Computed properties of CrPt6Au (Fm-3m)

CrPt6Au was derived from CrPt6Cu (Fm-3m; itself a constructed crystal) by replacing Cu by Au.

The geometry is from r2SCAN (VASP, 500 eV cutoff) under symmetry constraints. Values from PBEsol (ABINIT) and the machine-learned potential MACE-MPA-0 follow a separate relaxation.

Computing times, on virtual CPUs of a shared Intel Xeon server
Method | k-points | One run
r2SCAN (VASP) | 8×8×8 | not given
r2SCAN (GPAW) | 8×8×8 | 2.2 min on 8 CPUs
PBEsol (ABINIT) | 8×8×8 | not given
r2SCAN+SOC (VASP) | 8×8×8 | not given
rSCAN (GPAW) | 8×8×8 | 1.8 min on 8 CPUs
TM (VASP) | 8×8×8 | not given
MACE-MPA-0 | n/a | under 1 s on 1 CPU
PBEsol+DMFT (w2dynamics) | 12×12×12 | not given
One run is the wall time to compute the 8-atom cell from scratch, at fixed geometry with those k-points, plus any analysis of its bands, orbitals and charges, which differs between methods. DMFT's k-points and times are for primitive cells, which can have fewer atoms, and one run covers its bands and all the iterations of its loop.

The properties listed below are for a state with no moment on Cr. The density of states is a broadened average over interpolated bands, and can be 20% or more from the value at the Fermi level itself.

The crystal is cubic (Fm-3m). Its primitive cell in JSON:
{"lattice_angstrom": [[0.0, 3.9255, 3.9255], [3.9255, 0.0, 3.9255], [3.9255, 3.9255, 0.0]], "species": ["Cr", "Au", "Pt", "Pt", "Pt", "Pt", "Pt", "Pt"], "fractional": [[0.0, 0.0, 0.0], [0.5, 0.5, 0.5], [0.5, 0.0, 0.0], [0.5, 0.0, 0.5], [0.0, 0.5, 0.5], [0.0, 0.5, 0.0], [0.5, 0.5, 0.0], [0.0, 0.0, 0.5]]}

Method | Formation energy (eV/atom) | Volume per atom (Å³) | Bulk modulus (GPa) | Density of states at E_F (states/eV per atom)
r2SCAN | 0.078 | 15.12 | n/a | 1.49
PBEsol | 0.024 | 14.92 | n/a | 1.53
MACE-MPA-0 | −0.072 | 15.69 | 223 | n/a

It has no band gap in r2SCAN, and the states at the Fermi level are mainly Pt d and Cr d. Dynamical mean-field theory (PBEsol+DMFT in w2dynamics; U = 4.5 eV and J = 0.7 eV on Cr d) describes the paramagnet at 600 K. Such results depend on U and J. The paramagnet is a metal whose carriers scatter off the localised d electrons of Cr, so no mass enhancement is given. It has unscreened d moments of up to 4.0 μB.

At 0 K, MACE-MPA-0 finds no imaginary vibration in a supercell of 64 atoms. In r2SCAN it is unstable against its elements.